Relaxed surfaces of GaSi2S3ZnCu2P3 (P31)

Miller indices refer to the conventional cell with roughly a = 6.4 Å, c = 18.5 Å. A slab's termination, or an adsorbate's site, needn't be the most stable one. Unless it was free, the lattice is the bulk crystal's, which may come from another functional.

A (10-10) slab (12 Cu, 6 Ga, 18 P, 18 S, 12 Si and 6 Zn atoms), relaxed in r2SCAN+rVV10 with the first 24 atoms held:
72
Lattice="6.3943 0 0 0 18.5413 0 0 0 23.499" pbc="T T F"
Si 5.349 0.006 10.815
S 5.365 2.153 10.81
Zn 3.162 2.916 10.815
P 3.12 5.298 10.805
Ga 5.353 6.163 10.823
S 5.366 8.403 10.824
Zn 3.212 9.097 10.85
Si 5.356 12.305 10.816
S 5.375 14.444 10.821
Zn 3.217 15.277 10.789
P 3.247 17.659 10.757
P 3.225 11.479 10.891
P 0.057 11.429 12.608
P 6.317 17.609 12.642
S 2.108 2.223 12.693
Cu 6.394 3.036 12.688
P 0.02 5.248 12.742
Si 2.119 6.124 12.688
S 2.106 8.264 12.703
Cu 0.021 9.217 12.653
Si 2.124 12.367 12.683
S 2.121 14.514 12.699
Cu 6.374 15.397 12.651
Ga 2.115 18.524 12.683
S 5.537 2.298 6.742
S 5.487 8.252 6.876
P 3.198 11.397 7.007
S 5.378 14.45 6.987
P 3.075 17.694 7.067
P 3.212 5.296 7.203
Ga 4.992 0.331 7.475
Si 5.049 6.387 7.614
Si 4.942 12.518 7.551
Cu 3.565 15.61 7.626
Cu 3.71 3.164 7.68
Cu 3.668 9.317 7.667
Cu 6.339 3.005 8.765
S 2.111 2.126 8.911
P 0.058 5.24 8.921
Si 2.139 6.176 8.927
S 2.082 8.342 8.95
Cu 6.272 9.192 8.858
Ga 2.14 12.344 8.875
S 2.067 14.601 8.945
Cu 6.318 15.424 8.883
Si 2.144 18.487 8.887
P 6.33 11.431 8.957
P 0.008 17.665 9.015
S 5.255 2.098 14.484
Cu 3.147 3.064 14.534
P 3.269 5.287 14.48
Si 5.383 6.161 14.542
S 5.291 8.332 14.522
P 3.141 11.415 14.51
Ga 5.362 12.333 14.512
S 5.271 14.593 14.507
Si 5.369 18.497 14.495
Cu 3.077 9.172 14.632
Cu 3.126 15.364 14.636
P 3.261 17.59 14.609
Zn 0.39 3.276 15.7
Zn 0.466 15.609 15.706
Si 1.898 0.192 15.881
Zn 0.445 9.381 15.853
Si 1.769 12.432 15.931
Ga 1.863 6.385 15.981
P 0 17.776 16.376
S 2.248 2.138 16.5
P 6.245 5.381 16.455
P 6.32 11.526 16.546
S 2.224 14.375 16.542
S 2.31 8.412 16.685

A (10-10) slab (12 Cu, 6 Ga, 18 P, 18 S, 12 Si and 6 Zn atoms), relaxed in r2SCAN+rVV10 with the first 24 atoms held:
72
Lattice="6.3943 0 0 0 18.5413 0 0 0 23.4998" pbc="T T F"
S 5.308 2.083 10.781
Cu 3.225 3.037 10.793
P 3.248 5.248 10.771
Si 5.316 6.187 10.806
S 5.303 8.333 10.795
Cu 3.158 9.217 10.813
P 3.127 11.429 10.804
Ga 5.32 12.343 10.799
S 5.315 14.584 10.787
Si 5.313 18.485 10.799
Cu 3.209 15.397 10.861
P 3.217 17.609 10.892
Zn 0.02 15.277 12.639
P 0.05 17.659 12.608
Si 2.152 0.006 12.665
S 2.168 2.153 12.66
Zn 6.359 2.916 12.665
P 6.317 5.298 12.656
Ga 2.156 6.163 12.673
S 2.169 8.403 12.674
Zn 0.015 9.097 12.7
P 0.028 11.479 12.742
Si 2.159 12.305 12.667
S 2.178 14.444 12.671
S 5.496 8.441 6.817
S 5.485 14.402 6.935
S 5.384 2.085 6.984
P 3.037 5.423 6.997
P 3.159 17.685 6.959
P 3.175 11.574 7.133
Si 4.981 0.124 7.544
Ga 5.048 6.402 7.509
Si 5.101 12.482 7.617
Zn 3.53 3.289 7.674
Zn 3.663 9.38 7.739
Zn 3.689 15.593 7.777
Cu 6.317 3.05 8.916
Si 2.184 6.109 8.946
Cu 6.336 9.161 8.851
P 0.096 11.394 8.908
Cu 6.291 15.39 8.896
P 6.35 17.619 8.932
S 2.056 2.231 8.982
P 0.039 5.282 9.022
S 2.091 8.278 8.974
Si 2.171 12.362 8.989
S 2.077 14.517 8.995
Ga 2.171 18.528 8.975
S 5.266 8.3 14.549
P 3.237 11.476 14.474
P 3.115 17.606 14.487
S 5.275 2.254 14.556
P 3.232 5.254 14.609
Si 5.344 6.144 14.569
Cu 3.124 9.243 14.598
Si 5.346 12.338 14.589
S 5.314 14.517 14.554
Ga 5.318 18.526 14.608
Cu 3.118 3.018 14.675
Cu 3.089 15.363 14.683
Cu 0.468 3.25 15.783
Cu 0.408 9.363 15.819
Si 1.716 0.121 15.918
Si 1.854 6.464 15.89
Cu 0.506 15.484 15.857
Ga 1.816 12.665 16.004
P 0.036 5.354 16.337
P 6.292 11.466 16.37
S 2.197 2.029 16.549
P 6.358 17.566 16.462
S 2.269 8.351 16.58
S 2.368 14.626 16.733

A (0001) slab (6 Cu, 3 Ga, 9 P, 9 S, 6 Si and 3 Zn atoms), relaxed in r2SCAN+rVV10 with the first 18 atoms held:
36
Lattice="6.3943 0 0 -3.1972 5.5376 0 0 0 32.6812" pbc="T T F"
S -1.086 1.888 12.297
S 2.168 0.008 12.367
S 2.108 3.663 12.437
Zn 6.359 0.003 13.13
Cu 3.225 1.876 13.25
Cu -0.001 3.668 13.25
P 6.317 0.013 15.512
P 3.248 1.898 15.462
P 0.02 3.614 15.462
Si 2.119 3.667 16.338
Si 5.316 1.862 16.4
Ga -1.041 5.533 16.377
S 5.303 1.873 18.547
S 2.106 3.653 18.477
S -1.029 5.532 18.617
Zn 3.212 5.506 19.311
Cu 3.158 1.855 19.431
Cu 0.021 3.703 19.431
Cu -0.142 5.485 7.977
P 0.062 0.07 9.202
P 3.216 1.744 9.291
P -0.106 3.707 9.318
Si 5.328 1.786 10.145
Ga 2.127 3.744 10.167
Si -1.127 5.535 10.258
P 3.141 1.856 21.623
P 0.04 3.724 21.646
P 3.212 5.489 21.713
Si 2.171 0.006 22.523
Si 2.128 3.65 22.561
Ga 5.274 1.888 22.68
S 2.245 0.085 24.645
S 2.217 3.538 24.682
Zn 0.006 0.024 24.909
Cu 0.003 3.615 24.881
S 5.136 1.83 24.959

A (11-20) slab (24 Cu, 12 Ga, 36 P, 36 S, 24 Si and 12 Zn atoms), relaxed in r2SCAN+rVV10 with the first 72 atoms held:
144
Lattice="11.0753 0 0 0 18.5413 0 0 0 24.8803" pbc="T T F"
Si 7.4 0.006 10.28
S 3.653 2.083 10.267
S 7.411 2.153 10.268
S 11.069 2.223 10.33
Si 0.002 6.124 10.32
Si 3.672 6.187 10.285
Ga 7.407 6.163 10.285
S 3.656 8.333 10.282
S 11.072 8.264 10.339
S 7.419 8.403 10.279
Ga 3.673 12.343 10.277
Si 7.406 12.305 10.278
Si 0.003 12.367 10.314
S 7.425 14.444 10.272
S 0.008 14.514 10.329
S 3.663 14.584 10.269
Si 3.667 18.485 10.281
Ga 11.071 18.524 10.318
Cu 1.855 3.037 11.319
P 1.864 5.248 11.288
Cu 9.242 9.217 11.339
P 9.251 11.429 11.281
Zn 5.54 15.277 11.324
P 5.55 17.659 11.281
Zn 5.506 2.916 11.374
Cu 9.241 3.036 11.38
P 9.286 5.248 11.416
P 5.464 5.298 11.386
Zn 5.567 9.097 11.379
Cu 1.807 9.217 11.371
P 1.776 11.429 11.378
P 5.598 11.479 11.408
Cu 1.876 15.397 11.386
Cu 9.206 15.397 11.358
P 1.898 17.609 11.409
P 9.152 17.609 11.379
Si 1.862 0.006 13.477
S 9.191 2.083 13.464
S 1.873 2.153 13.465
S 5.532 2.223 13.527
Si 5.539 6.124 13.517
Ga 1.87 6.163 13.482
Si 9.21 6.187 13.482
S 5.535 8.264 13.537
S 9.194 8.333 13.479
S 1.881 8.403 13.477
Si 1.869 12.305 13.475
Ga 9.21 12.343 13.474
Si 5.541 12.367 13.511
S 1.888 14.444 13.47
S 5.546 14.514 13.526
S 9.2 14.584 13.467
Ga 5.533 18.524 13.515
Si 9.205 18.485 13.478
Cu 7.392 3.037 14.516
P 7.402 5.248 14.486
Cu 3.704 9.217 14.536
P 3.713 11.429 14.478
Zn 0.003 15.277 14.521
P 0.013 17.659 14.479
Zn 11.044 2.916 14.571
Cu 3.703 3.036 14.577
P 3.748 5.248 14.613
P 11.002 5.298 14.583
Zn 0.029 9.097 14.576
Cu 7.345 9.217 14.568
P 7.314 11.429 14.575
P 0.061 11.479 14.605
Cu 3.668 15.397 14.555
Cu 7.413 15.397 14.583
P 3.614 17.609 14.576
P 7.435 17.609 14.607
S 5.57 2.319 6.74
Si 9.23 6.225 6.846
S 9.229 14.631 6.811
Si 1.904 0.075 6.915
S 1.863 8.456 6.85
S 9.215 2.114 7.044
S 1.921 2.217 7.02
S 5.528 8.296 7.009
S 9.181 8.391 7.001
Si 1.859 12.397 7.021
S 5.562 14.547 7.022
S 1.929 14.513 7.06
Ga 5.523 0.319 7.507
Ga 9.208 12.591 7.537
Si 9.295 0.147 7.591
Si 5.635 6.35 7.594
Ga 1.871 6.406 7.555
Si 5.471 12.595 7.59
P 3.666 11.419 8.04
Cu 3.832 2.973 8.098
Cu 7.294 3.024 8.076
P 7.473 5.258 8.057
Zn 11.072 9.067 8.104
Cu 3.668 9.185 8.088
Cu 7.358 9.175 8.126
Zn 11.064 15.268 8.072
Cu 7.473 15.364 8.119
P 0.103 17.674 8.063
Zn 0.079 2.969 8.162
P 3.797 5.222 8.213
P 10.959 5.352 8.183
P 7.284 11.408 8.171
P 0.095 11.501 8.208
Cu 3.713 15.437 8.163
P 7.443 17.606 8.189
P 3.626 17.659 8.159
S 3.647 2.073 16.686
S 7.387 2.089 16.662
Si 3.748 6.077 16.738
S 3.719 8.286 16.688
S 7.455 8.331 16.691
Si 7.359 12.246 16.725
S 11.051 14.448 16.73
S 7.399 14.452 16.698
S 3.593 14.559 16.697
Si 3.644 18.418 16.72
Si 7.412 18.42 16.741
S 11.073 2.217 16.785
Si 0.043 6.039 16.758
Ga 7.445 6.009 16.775
S 0.026 8.267 16.789
Si 0.009 12.216 16.77
Ga 3.638 12.217 16.783
Ga 11.034 18.351 16.827
Zn 5.501 3.248 17.241
Cu 9.173 3.229 17.226
Cu 1.859 3.266 17.161
Cu 1.897 9.408 17.225
Cu 9.277 9.434 17.182
Zn 5.507 15.613 17.179
Cu 9.228 15.61 17.228
Cu 1.757 15.652 17.235
Zn 5.608 9.462 17.273
P 1.909 5.37 17.805
P 9.206 11.544 17.796
P 5.526 17.791 17.811
P 9.378 5.313 17.931
P 1.739 11.495 17.944
P 5.497 5.392 17.954
P 5.597 11.618 17.952
P 1.935 17.729 17.96
P 9.105 17.692 17.97

A (11-20) slab (24 Cu, 12 Ga, 36 P, 36 S, 24 Si and 12 Zn atoms), relaxed in r2SCAN+rVV10 with the first 72 atoms held:
144
Lattice="11.0753 0 0 0 18.5413 0 0 0 24.8803" pbc="T T F"
Si 7.4 0.006 10.28
S 3.653 2.083 10.267
S 7.411 2.153 10.268
S 11.069 2.223 10.33
Si 0.002 6.124 10.32
Si 3.672 6.187 10.285
Ga 7.407 6.163 10.285
S 3.656 8.333 10.282
S 11.072 8.264 10.339
S 7.419 8.403 10.279
Ga 3.673 12.343 10.277
Si 7.406 12.305 10.278
Si 0.003 12.367 10.314
S 7.425 14.444 10.272
S 0.008 14.514 10.329
S 3.663 14.584 10.269
Si 3.667 18.485 10.281
Ga 11.071 18.524 10.318
Cu 1.855 3.037 11.319
P 1.864 5.248 11.288
Cu 9.242 9.217 11.339
P 9.251 11.429 11.281
Zn 5.54 15.277 11.324
P 5.55 17.659 11.281
Zn 5.506 2.916 11.374
Cu 9.241 3.036 11.38
P 9.286 5.248 11.416
P 5.464 5.298 11.386
Zn 5.567 9.097 11.379
Cu 1.807 9.217 11.371
P 1.776 11.429 11.378
P 5.598 11.479 11.408
Cu 1.876 15.397 11.386
Cu 9.206 15.397 11.358
P 1.898 17.609 11.409
P 9.152 17.609 11.379
Si 1.862 0.006 13.477
S 9.191 2.083 13.464
S 1.873 2.153 13.465
S 5.532 2.223 13.527
Si 5.539 6.124 13.517
Ga 1.87 6.163 13.482
Si 9.21 6.187 13.482
S 5.535 8.264 13.537
S 9.194 8.333 13.479
S 1.881 8.403 13.477
Si 1.869 12.305 13.475
Ga 9.21 12.343 13.474
Si 5.541 12.367 13.511
S 1.888 14.444 13.47
S 5.546 14.514 13.526
S 9.2 14.584 13.467
Ga 5.533 18.524 13.515
Si 9.205 18.485 13.478
Cu 7.392 3.037 14.516
P 7.402 5.248 14.486
Cu 3.704 9.217 14.536
P 3.713 11.429 14.478
Zn 0.003 15.277 14.521
P 0.013 17.659 14.479
Zn 11.044 2.916 14.571
Cu 3.703 3.036 14.577
P 3.748 5.248 14.613
P 11.002 5.298 14.583
Zn 0.029 9.097 14.576
Cu 7.345 9.217 14.568
P 7.314 11.429 14.575
P 0.061 11.479 14.605
Cu 3.668 15.397 14.555
Cu 7.413 15.397 14.583
P 3.614 17.609 14.576
P 7.435 17.609 14.607
S 5.567 2.314 6.745
S 9.226 14.632 6.815
Si 1.9 0.076 6.932
Si 9.228 6.236 6.902
S 1.864 8.459 6.851
S 9.214 2.109 7.031
S 1.917 2.216 7.024
S 5.525 8.296 6.998
S 9.18 8.388 7.028
Si 1.859 12.388 6.985
S 1.921 14.514 7.024
S 5.555 14.548 7.036
Ga 5.519 0.313 7.512
Ga 9.211 12.589 7.535
Si 9.292 0.146 7.596
Si 5.628 6.348 7.581
Ga 1.874 6.411 7.552
Si 5.466 12.587 7.578
P 3.661 11.422 8.043
Cu 3.825 2.973 8.095
Cu 7.299 3.016 8.074
P 7.466 5.25 8.058
Zn 0.011 9.083 8.113
Cu 3.674 9.188 8.088
Cu 7.34 9.179 8.129
Zn 0 15.255 8.065
Cu 7.466 15.362 8.118
P 0.099 17.669 8.06
Zn 0.068 2.957 8.16
P 3.794 5.22 8.212
P 10.964 5.345 8.182
P 7.283 11.413 8.168
P 0.102 11.507 8.208
Cu 3.695 15.429 8.152
P 7.441 17.603 8.19
P 3.616 17.656 8.161
S 3.651 2.067 16.68
S 7.404 2.101 16.665
Si 3.713 6.094 16.737
S 3.678 8.312 16.696
S 7.449 8.353 16.696
Si 7.372 12.253 16.726
S 11.071 14.42 16.716
S 7.421 14.46 16.703
S 3.599 14.575 16.7
Si 3.656 18.417 16.722
Si 7.421 18.434 16.738
S 0.015 2.188 16.772
Si 0 6.014 16.766
Ga 7.429 6.032 16.779
S 11.068 8.218 16.757
Si 0.025 12.198 16.777
Ga 3.648 12.245 16.78
Ga 11.058 18.354 16.825
Cu 1.875 3.27 17.18
Zn 5.508 3.26 17.223
Cu 9.29 9.446 17.206
Zn 5.523 15.619 17.185
Cu 9.269 15.611 17.233
Cu 9.208 3.215 17.266
Cu 1.809 9.392 17.257
Zn 5.582 9.476 17.257
Cu 1.745 15.658 17.255
P 1.879 5.375 17.815
P 9.214 11.558 17.817
P 5.54 17.799 17.816
P 5.472 5.406 17.944
P 1.769 11.492 17.945
P 5.604 11.633 17.949
P 9.336 5.308 17.95
P 1.954 17.728 17.976
P 9.116 17.693 17.964

A (11-21) slab (24 Cu, 12 Ga, 36 P, 36 S, 24 Si and 12 Zn atoms), relaxed in r2SCAN+rVV10 with the first 59 atoms held:
144
Lattice="11.0753 0 0 -5.5376 18.815 0 0 0 27.2174" pbc="T T F"
Zn 0.003 16.136 11.142
Cu -3.662 16.265 11.183
Cu 3.668 16.26 11.155
S -1.881 9.116 11.295
S 1.881 9.184 11.281
S 5.535 9.057 11.364
Si 5.539 6.946 11.708
Si -1.865 7.001 11.663
Ga 1.87 6.977 11.667
P 3.713 12.336 11.754
P 7.314 12.352 11.849
P 0.061 12.407 11.871
Zn 0.029 10.054 12.246
Cu 3.704 10.166 12.186
Cu 7.345 10.172 12.218
S 1.873 3.023 12.331
S 9.191 2.954 12.343
S 5.532 3.102 12.381
Si 9.205 0.848 12.72
Si 1.862 0.909 12.708
Ga 5.533 0.892 12.75
P 7.402 6.247 12.811
P -0.073 6.312 12.899
P 3.748 6.268 12.937
Cu 7.392 4.072 13.218
Zn -0.032 3.963 13.292
Cu 3.703 4.082 13.277
S -3.65 15.679 13.398
S 0.008 15.757 13.442
S 3.663 15.816 13.371
P 0.013 0.204 13.846
Si -3.669 13.572 13.767
Si 0.003 13.639 13.792
Ga 3.673 13.61 13.759
P 3.614 0.171 13.951
P 7.435 0.177 13.981
Zn 5.54 16.679 14.292
Cu -1.87 16.803 14.306
Cu 1.876 16.808 14.334
S 3.656 9.659 14.446
S 7.419 9.728 14.431
S -0.003 9.6 14.514
Si 3.672 7.544 14.814
Ga 7.407 7.52 14.817
Si 0.002 7.489 14.859
P -1.824 12.879 14.905
P 1.776 12.896 15
P 5.598 12.95 15.021
Cu -1.833 10.709 15.337
Zn 5.567 10.598 15.397
Cu 1.807 10.715 15.369
S 3.653 3.497 15.493
S -0.006 3.646 15.532
S 7.411 3.566 15.482
Ga -0.005 1.435 15.9
Si 3.667 1.392 15.87
Si 7.4 1.453 15.859
P 1.864 6.79 15.962
P 5.464 6.856 16.05
S 0.029 14.457 6.849
S -3.567 14.637 6.827
S 3.671 14.736 6.843
Si 7.408 12.412 7.091
S 7.385 8.633 7.887
Si -0.103 12.744 7.924
Ga 3.631 12.801 7.871
Cu -1.793 15.609 7.876
Cu 1.813 15.616 7.897
P -1.016 17.696 7.891
P 1.084 17.746 7.878
Zn 5.644 15.006 7.959
S -0.027 8.481 8.084
S 3.643 8.587 8.101
Si 3.687 6.471 8.405
P -1.934 11.76 8.568
P 1.733 11.751 8.731
P 5.655 11.919 8.676
S 0.004 2.574 8.865
Ga 7.399 6.741 8.934
S 3.681 2.349 9.041
Si 0.078 6.652 8.974
Cu 1.792 9.544 9.032
Zn 5.554 9.514 9.025
Cu -1.884 9.564 8.988
S 7.401 2.409 9.07
Si 3.818 0.317 9.6
Si 7.273 0.363 9.589
P 1.919 5.648 9.643
P 9.309 5.663 9.793
P 5.43 5.765 9.751
Ga -0.002 0.701 9.906
Cu 1.822 3.432 9.988
Cu 9.296 3.425 10.036
Zn 5.517 3.352 10.095
S -1.881 15.297 10.129
S 1.884 15.129 10.181
S 5.546 15.201 10.243
Ga -1.868 13.055 10.581
Si 5.539 13.063 10.641
Si 1.87 13.019 10.655
P 3.599 18.442 10.745
P -3.606 18.452 10.776
P 0.021 18.477 10.876
P -1.796 6.853 16.07
Cu 1.862 4.608 16.4
Cu 9.236 4.657 16.437
Zn 5.504 4.525 16.532
S 1.907 16.165 16.576
S 5.536 16.224 16.61
S -1.914 16.289 16.563
Zn 0.019 17.275 16.848
P 9.153 0.73 17.047
P 5.573 0.761 17.017
Si 1.839 14.002 17.005
Si 5.565 14.028 17.046
Cu 3.692 17.357 17.049
Ga -1.871 14.015 17.05
Cu -3.733 17.378 17.089
P 1.915 0.723 17.184
S -1.907 10.219 17.627
S 1.915 10.233 17.612
S 5.502 10.054 17.686
Cu 3.77 11.39 17.945
Si -1.868 8.046 18.026
Zn 0.033 11.393 17.996
Cu 7.264 11.354 18.003
Si 5.499 7.893 18.096
Ga 1.888 7.976 18.08
P 3.69 13.573 18.197
P -3.769 13.542 18.325
P 0.073 13.631 18.319
S 1.756 4.02 18.699
S 9.168 4.095 18.677
Si 1.087 2.015 18.796
Ga 6.616 2.026 18.866
Si 9.157 1.959 18.935
S 5.523 3.989 18.873
Cu 7.297 5.297 18.944
Cu 3.655 5.202 18.975
Zn -0.069 5.403 19.014
P 7.394 7.469 19.211
P -0.092 7.621 19.334
P 3.744 7.367 19.356
P -0.287 1.033 20.107
